Relaxed crystal structures

Y6ZnGe2S14 (P3), relaxed in HSE06:
{"group": "P3", "cell": {"a": 9.761, "c": 5.843}, "sites": [["Y", "3d", 0.1389, 0.3582, 0], ["Y", "3d", 0.3585, 0.2207, 0.5061], ["Zn", "1a", 0, 0, 0.2884], ["Ge", "1b", "1/3", "2/3", 0.4204], ["Ge", "1c", "2/3", "1/3", 0.9304], ["S", "1b", "1/3", "2/3", 0.7954], ["S", "1c", "2/3", "1/3", 0.3043], ["S", "3d", 0.0992, 0.252, 0.5483], ["S", "3d", 0.0973, 0.5756, 0.2611], ["S", "3d", 0.2492, 0.1488, 0.0685], ["S", "3d", 0.5208, 0.0977, 0.7697]]}

Cs2ZnGe4S10 (I-4), relaxed in HSE06:
{"group": "I-4", "cell": {"a": 8.407, "c": 14.932}, "sites": [["Cs", "2b", 0, 0, 0.5], ["Cs", "2d", 0, 0.5, 0.75], ["Zn", "2c", 0, 0.5, 0.25], ["Ge", "8g", 0.0884, 0.1923, 0.085], ["S", "8g", 0.2017, 0.3698, 0.1673], ["S", "8g", 0.2922, 0.1033, 0.0022], ["S", "4e", 0, 0, 0.1747]]}

ZnGe4(NH3)2S9 (I212121), relaxed in HSE06:
{"group": "I2_12_12_1", "cell": {"a": 10.581, "b": 15.87, "c": 24.374}, "sites": [["Zn", "4a", 0.0947, 0, 0.25], ["Ge", "8d", 0.1268, 0.3191, 0.0505], ["Ge", "8d", 0.1119, 0.1643, 0.1513], ["S", "4b", 0.25, 0.4028, 0], ["S", "4c", 0, 0.25, 0.9936], ["S", "4c", 0, 0.25, 0.2066], ["S", "8d", 0.249, 0.237, 0.1007], ["S", "8d", -0.0207, 0.0863, 0.0999], ["S", "8d", 0.2285, 0.0821, 0.1994], ["N", "8d", -0.0296, 0.0716, 0.2977], ["H", "8d", 0.9271, 0.1179, 0.2758], ["H", "8d", 0.9039, 0.0371, 0.3176], ["H", "8d", 0.0227, 0.1003, 0.3271]]}

ZnGe(NH3)2S3 (R3), relaxed in HSE06:
{"group": "R3", "cell": {"a": 13.336, "c": 17.593}, "sites": [["Zn", "9b", 0.3057, 0.0787, 0.1576], ["Ge", "9b", 0.1302, 0.9536, -0.0027], ["S", "9b", 0.1772, 0.1316, 0.9504], ["S", "9b", 0.1247, 0.9405, 0.1203], ["S", "9b", 0.2625, 0.9179, 0.9533], ["N", "9b", 0.4316, 0.0559, 0.1025], ["N", "9b", 0.3362, 0.2408, 0.1257], ["H", "9b", 0.4415, 0.9969, 0.1328], ["H", "9b", 0.5107, 0.1276, 0.0982], ["H", "9b", 0.4024, 0.022, 0.0495], ["H", "9b", 0.2601, 0.2404, 0.1346], ["H", "9b", 0.3988, 0.3046, 0.1579], ["H", "9b", 0.3543, 0.2594, 0.0698]]}

ZnGe2(NH3)2(CH3)2S4 (I212121), relaxed in HSE06:
{"group": "I2_12_12_1", "cell": {"a": 10.94, "b": 8.691, "c": 20.727}, "sites": [["Zn", "4a", 0.9555, 0, 0.25], ["Ge", "4c", 0, 0.25, 0.1131], ["Ge", "4b", 0.25, 0.2082, 0], ["S", "8d", 0.0918, 0.0712, 0.1704], ["S", "8d", 0.139, 0.3811, 0.0558], ["N", "8d", 0.8354, 0.1667, 0.2835], ["C", "8d", 0.146, 0.0864, 0.944], ["H", "8d", 0.83, 0.2535, 0.25], ["H", "8d", 0.75, 0.1277, 0.2928], ["H", "8d", 0.8658, 0.215, 0.3251], ["H", "8d", 0.0966, 0.1623, 0.9114], ["H", "8d", 0.203, 0.0083, 0.916], ["H", "8d", 0.0807, 0.0222, 0.9731]]}

ZnGe(NH3)2(S4)S2 (I212121), relaxed in HSE06:
{"group": "I2_12_12_1", "cell": {"a": 14.5, "b": 8.524, "c": 14.617}, "sites": [["Zn", "4a", 0.9599, 0, 0.25], ["Ge", "4c", 0, 0.25, 0.0589], ["S", "8d", 0.0651, 0.0602, 0.1353], ["S", "8d", 0.108, 0.3728, 0.9718], ["S", "8d", 0.2051, 0.204, 0.946], ["N", "8d", 0.8691, 0.1722, 0.2931], ["H", "8d", 0.8647, 0.2583, 0.2445], ["H", "8d", 0.8045, 0.1328, 0.3062], ["H", "8d", 0.8913, 0.2255, 0.3512]]}

ZnGe(NH3)2(NH)S2 (R3), relaxed in HSE06:
{"group": "R3", "cell": {"a": 12.685, "c": 18.243}, "sites": [["Zn", "9b", 0.3266, 0.0762, 0.1486], ["Ge", "9b", 0.1382, 0.9838, 0.9854], ["S", "9b", 0.1416, 0.9447, 0.1027], ["S", "9b", 0.2982, 0.9923, 0.9321], ["N", "9b", 0.4613, 0.0742, 0.0823], ["N", "9b", 0.3587, 0.2544, 0.1453], ["N", "9b", 0.1391, 0.1252, 0.954], ["H", "9b", 0.4756, 0.0094, 0.1047], ["H", "9b", 0.5425, 0.1521, 0.0791], ["H", "9b", 0.4267, 0.0468, 0.0305], ["H", "9b", 0.2768, 0.2492, 0.1539], ["H", "9b", 0.4188, 0.3045, 0.1857], ["H", "9b", 0.3896, 0.2985, 0.097], ["H", "9b", 0.2189, 0.1962, 0.9719]]}

Zn2Ge5(NH2)4S10 (I-4), relaxed in HSE06:
{"group": "I-4", "cell": {"a": 8.856, "c": 23.278}, "sites": [["Zn", "4f", 0, 0.5, 0.1227], ["Ge", "2c", 0, 0.5, 0.25], ["Ge", "8g", 0.0974, 0.176, 0.052], ["S", "8g", 0.1988, 0.3506, 0.1052], ["S", "8g", 0.2858, 0.0814, 0.0003], ["S", "4e", 0, 0, 0.1109], ["N", "8g", 0.1033, 0.6234, 0.2003], ["H", "8g", 0.2172, 0.621, 0.2035], ["H", "8g", 0.0687, 0.7323, 0.1981]]}

Zn2Ge4(NH3)4(CH3)4SeS7 (P1), relaxed in HSE06:
{"group": "P1", "cell": {"a": 8.669, "b": 9.879, "c": 11.844, "alpha": 67.5, "beta": 69.58, "gamma": 87.54}, "sites": [["N", "1a", 0, 0, 0], ["N", "1a", 0.1364, 0.0306, 0.2625], ["N", "1a", 0.3234, 0.779, 0.3994], ["N", "1a", 0.7313, 0.7301, 0.1432], ["H", "1a", 0.0189, 0.0383, 0.2617], ["H", "1a", 0.0357, 0.1084, 0.9698], ["H", "1a", 0.096, 0.9437, 0.0192], ["H", "1a", 0.1307, 0.0412, 0.3457], ["H", "1a", 0.234, 0.7819, 0.4811], ["H", "1a", 0.214, 0.1164, 0.1857], ["H", "1a", 0.3573, 0.6751, 0.4276], ["H", "1a", 0.3879, 0.8845, 0.7804], ["H", "1a", 0.4247, 0.8461, 0.379], ["H", "1a", 0.4272, 0.773, 0.6874], ["H", "1a", 0.5241, 0.9569, 0.6135], ["H", "1a", 0.5146, 0.5952, 0.9894], ["H", "1a", 0.5635, 0.5128, 0.8728], ["H", "1a", 0.6129, 0.6826, 0.1884], ["H", "1a", 0.6168, 0.2643, 0.4717], ["H", "1a", 0.7203, 0.5515, 0.9235], ["H", "1a", 0.7669, 0.1607, 0.5282], ["H", "1a", 0.8034, 0.6631, 0.1881], ["H", "1a", 0.767, 0.7393, 0.049], ["H", "1a", 0.8241, 0.346, 0.4112], ["H", "1a", 0.7986, 0.3454, 0.7975], ["H", "1a", 0.93, 0.4486, 0.632], ["H", "1a", 0.9166, 0.2528, 0.6985], ["H", "1a", 0.9915, 0.9886, 0.9206], ["Zn", "1a", 0.2182, 0.8315, 0.2572], ["Zn", "1a", 0.7625, 0.9365, 0.1435], ["Ge", "1a", 0.5401, 0.0219, 0.9358], ["Ge", "1a", 0.6702, 0.3381, 0.6379], ["Ge", "1a", 0.6615, 0.7831, 0.7616], ["Ge", "1a", 0.7901, 0.7251, 0.462], ["C", "1a", 0.4804, 0.8587, 0.7037], ["C", "1a", 0.6096, 0.5894, 0.9028], ["C", "1a", 0.7255, 0.2701, 0.4963], ["C", "1a", 0.8483, 0.3479, 0.6988], ["S", "1a", 0.3466, 0.835, 0.0508], ["S", "1a", 0.6058, 0.1119, 0.0564], ["S", "1a", 0.7139, 0.9333, 0.3484], ["Se", "1a", 0.9999, 0.6329, 0.3367], ["S", "1a", 0.4411, 0.1972, 0.7993], ["S", "1a", 0.5658, 0.5581, 0.5774], ["S", "1a", 0.7661, 0.9438, 0.8176], ["S", "1a", 0.888, 0.7748, 0.5973]]}

ZnGe2(NH3)2(CH3)2SeS3 (P1), relaxed in HSE06:
{"group": "P1", "cell": {"a": 8.689, "b": 9.966, "c": 11.838, "alpha": 67.76, "beta": 69.96, "gamma": 87.37}, "sites": [["N", "1a", 0, 0, 0], ["N", "1a", 0.1386, 0.0395, 0.2571], ["N", "1a", 0.3273, 0.7935, 0.3968], ["N", "1a", 0.7306, 0.7368, 0.1434], ["H", "1a", 0.0192, 0.0436, 0.261], ["H", "1a", 0.0357, 0.1072, 0.9689], ["H", "1a", 0.0955, 0.944, 0.0199], ["H", "1a", 0.1395, 0.0555, 0.3364], ["H", "1a", 0.2387, 0.7978, 0.4776], ["H", "1a", 0.2108, 0.1233, 0.1772], ["H", "1a", 0.3623, 0.6909, 0.4258], ["H", "1a", 0.3899, 0.8879, 0.7772], ["H", "1a", 0.4276, 0.8605, 0.3757], ["H", "1a", 0.4348, 0.7828, 0.6791], ["H", "1a", 0.526, 0.9653, 0.6121], ["H", "1a", 0.519, 0.6064, 0.9846], ["H", "1a", 0.5671, 0.5246, 0.8681], ["H", "1a", 0.6125, 0.6917, 0.1879], ["H", "1a", 0.63, 0.282, 0.459], ["H", "1a", 0.7234, 0.5618, 0.9198], ["H", "1a", 0.7716, 0.1742, 0.5236], ["H", "1a", 0.802, 0.6697, 0.1886], ["H", "1a", 0.7653, 0.7446, 0.0498], ["H", "1a", 0.8369, 0.3563, 0.4074], ["H", "1a", 0.7971, 0.3641, 0.7924], ["H", "1a", 0.9358, 0.4516, 0.6284], ["H", "1a", 0.9079, 0.2581, 0.7052], ["H", "1a", 0.9904, 0.987, 0.9214], ["Zn", "1a", 0.2217, 0.8411, 0.2549], ["Zn", "1a", 0.7644, 0.9416, 0.1425], ["Ge", "1a", 0.5407, 0.0262, 0.9357], ["Ge", "1a", 0.6739, 0.3526, 0.6305], ["Ge", "1a", 0.6647, 0.7913, 0.7584], ["Ge", "1a", 0.7965, 0.7355, 0.4581], ["C", "1a", 0.4842, 0.866, 0.6995], ["C", "1a", 0.6132, 0.6, 0.8985], ["C", "1a", 0.7346, 0.284, 0.4891], ["C", "1a", 0.8477, 0.3579, 0.6971], ["S", "1a", 0.3511, 0.8403, 0.0507], ["S", "1a", 0.6091, 0.1166, 0.0547], ["S", "1a", 0.7204, 0.9422, 0.3454], ["Se", "1a", 1.0065, 0.6438, 0.334], ["Se", "1a", 0.4291, 0.2088, 0.7951], ["S", "1a", 0.5732, 0.5718, 0.5678], ["S", "1a", 0.7662, 0.9505, 0.8164], ["S", "1a", 0.8911, 0.7816, 0.5967]]}

ZnGe2(NH3)2(CH3)2SeS3 (P1), relaxed in HSE06:
{"group": "P1", "cell": {"a": 7.171, "b": 7.262, "c": 6.259, "alpha": 89.93, "beta": 101.06, "gamma": 90.4}, "sites": [["Ge", "1a", 0, 0, 0], ["Ge", "1a", -0.0398, 0.5095, 0.0085], ["Zn", "1a", 0.4982, 0.0022, 0.9562], ["S", "1a", 0.2886, 0.0012, 0.1955], ["S", "1a", 0.7843, 0.0025, 0.1997], ["S", "1a", 0.9618, 0.7485, 0.7745], ["Se", "1a", 0.9631, 0.2622, 0.7536], ["N", "1a", 0.4568, 0.21, 0.724], ["N", "1a", 0.4568, 0.7926, 0.7248], ["C", "1a", 0.18, 0.5082, 0.2427], ["C", "1a", 0.7288, 0.5039, 0.1264], ["H", "1a", 0.3607, 0.3023, 0.7572], ["H", "1a", 0.5827, 0.2736, 0.7181], ["H", "1a", 0.4039, 0.162, 0.5711], ["H", "1a", 0.3636, 0.697, 0.7604], ["H", "1a", 0.5834, 0.7327, 0.7182], ["H", "1a", 0.4016, 0.8387, 0.572], ["H", "1a", 0.3112, 0.5345, 0.1848], ["H", "1a", 0.1593, 0.6151, 0.3576], ["H", "1a", 0.1858, 0.3734, 0.3199], ["H", "1a", 0.6029, 0.5036, -0.0019], ["H", "1a", 0.7284, 0.626, 0.2271], ["H", "1a", 0.7301, 0.3786, 0.2225]]}

ZnGe2(NH3)2(CH3)2SeS3 (P1), relaxed in HSE06:
{"group": "P1", "cell": {"a": 8.776, "b": 10.242, "c": 11.995, "alpha": 65.77, "beta": 69.91, "gamma": 90.82}, "sites": [["N", "1a", 0, 0, 0], ["N", "1a", 0.1809, 0.1227, 0.1873], ["N", "1a", 0.3215, 0.8868, 0.3818], ["N", "1a", 0.6685, 0.7692, 0.1954], ["H", "1a", 0.0565, 0.1209, 0.2166], ["H", "1a", 0.065, 0.1032, 0.9493], ["H", "1a", 0.0769, 0.9343, 0.0326], ["H", "1a", 0.2247, 0.1733, 0.23], ["H", "1a", 0.2356, 0.9039, 0.4543], ["H", "1a", 0.2359, 0.1857, 0.0881], ["H", "1a", 0.3391, 0.7834, 0.4271], ["H", "1a", 0.4095, 0.9497, 0.763], ["H", "1a", 0.4303, 0.9529, 0.351], ["H", "1a", 0.4357, 0.8353, 0.6814], ["H", "1a", 0.5465, 1.0176, 0.5945], ["H", "1a", 0.515, 0.658, 0.981], ["H", "1a", 0.5686, 0.5834, 0.8649], ["H", "1a", 0.5735, 0.7698, 0.1643], ["H", "1a", 0.6307, 0.3457, 0.4555], ["H", "1a", 0.7199, 0.6269, 0.9175], ["H", "1a", 0.7797, 0.2544, 0.5115], ["H", "1a", 0.6251, 0.7091, 0.2955], ["H", "1a", 0.7516, 0.7166, 0.1562], ["H", "1a", 0.8352, 0.4419, 0.3953], ["H", "1a", 0.8035, 0.447, 0.7726], ["H", "1a", 0.9441, 0.5235, 0.6035], ["H", "1a", 0.9008, 0.3316, 0.7037], ["H", "1a", 0.9772, 0.9772, 0.9316], ["Zn", "1a", 0.2282, 0.9122, 0.2379], ["Zn", "1a", 0.7712, 0.981, 0.1418], ["Ge", "1a", 0.5625, 0.0679, 0.9283], ["Ge", "1a", 0.674, 0.4125, 0.625], ["Ge", "1a", 0.6726, 0.8528, 0.7491], ["Ge", "1a", 0.8079, 0.8124, 0.4474], ["C", "1a", 0.497, 0.9221, 0.6898], ["C", "1a", 0.6124, 0.6589, 0.8948], ["C", "1a", 0.7364, 0.3577, 0.4805], ["C", "1a", 0.8498, 0.4313, 0.6834], ["S", "1a", 0.3722, 0.8707, 0.0585], ["S", "1a", 0.6456, 0.1608, 0.0356], ["S", "1a", 0.7504, 1.0167, 0.3239], ["S", "1a", -0.0012, 0.7322, 0.3335], ["Se", "1a", 0.436, 0.241, 0.8007], ["Se", "1a", 0.5613, 0.6315, 0.5638], ["S", "1a", 0.7814, 1.0146, 0.7973], ["S", "1a", 0.8987, 0.8518, 0.5871]]}

ZnGe2(NH3)2(CH3)2SeS3 (P1), relaxed in HSE06:
{"group": "P1", "cell": {"a": 8.754, "b": 10.334, "c": 12.158, "alpha": 63.34, "beta": 70.54, "gamma": 90.27}, "sites": [["N", "1a", 0, 0, 0], ["N", "1a", 0.1744, 0.106, 0.1922], ["N", "1a", 0.3253, 0.8619, 0.3807], ["N", "1a", 0.6688, 0.7596, 0.1924], ["H", "1a", 0.0499, 0.1029, 0.2191], ["H", "1a", 0.0608, 0.1059, 0.947], ["H", "1a", 0.0798, 0.9369, 0.0342], ["H", "1a", 0.2141, 0.1512, 0.2387], ["H", "1a", 0.243, 0.8783, 0.4531], ["H", "1a", 0.2311, 0.1755, 0.0933], ["H", "1a", 0.3425, 0.7568, 0.4277], ["H", "1a", 0.404, 0.9328, 0.7559], ["H", "1a", 0.4353, 0.9276, 0.348], ["H", "1a", 0.4338, 0.8196, 0.6774], ["H", "1a", 0.5469, 0.0028, 0.5894], ["H", "1a", 0.49, 0.6403, 0.9897], ["H", "1a", 0.546, 0.5599, 0.8822], ["H", "1a", 0.5726, 0.7614, 0.1623], ["H", "1a", 0.6107, 0.3393, 0.4606], ["H", "1a", 0.6917, 0.5991, 0.9403], ["H", "1a", 0.7614, 0.2422, 0.5136], ["H", "1a", 0.6281, 0.6946, 0.2926], ["H", "1a", 0.7524, 0.7106, 0.1516], ["H", "1a", 0.8184, 0.4326, 0.3942], ["H", "1a", 0.8103, 0.4314, 0.7642], ["H", "1a", 0.9472, 0.5037, 0.595], ["H", "1a", 0.8977, 0.3105, 0.7032], ["H", "1a", 0.9805, 0.9757, 0.9328], ["Zn", "1a", 0.2256, 0.8955, 0.239], ["Zn", "1a", 0.7688, 0.9724, 0.1392], ["Ge", "1a", 0.5569, 0.0652, 0.9247], ["Ge", "1a", 0.6703, 0.3995, 0.6237], ["Ge", "1a", 0.663, 0.8304, 0.7551], ["Ge", "1a", 0.804, 0.7873, 0.4476], ["C", "1a", 0.4935, 0.9055, 0.6861], ["C", "1a", 0.5896, 0.636, 0.9094], ["C", "1a", 0.7205, 0.3479, 0.4821], ["C", "1a", 0.851, 0.4133, 0.6784], ["S", "1a", 0.3647, 0.8667, 0.056], ["S", "1a", 0.6381, 0.1536, 0.0323], ["S", "1a", 0.7438, -0.0036, 0.324], ["S", "1a", 0.9964, 0.7148, 0.3322], ["S", "1a", 0.4464, 0.2361, 0.7945], ["S", "1a", 0.5723, 0.6139, 0.5585], ["Se", "1a", 0.7868, 0.0037, 0.7942], ["Se", "1a", 0.9031, 0.8187, 0.596]]}
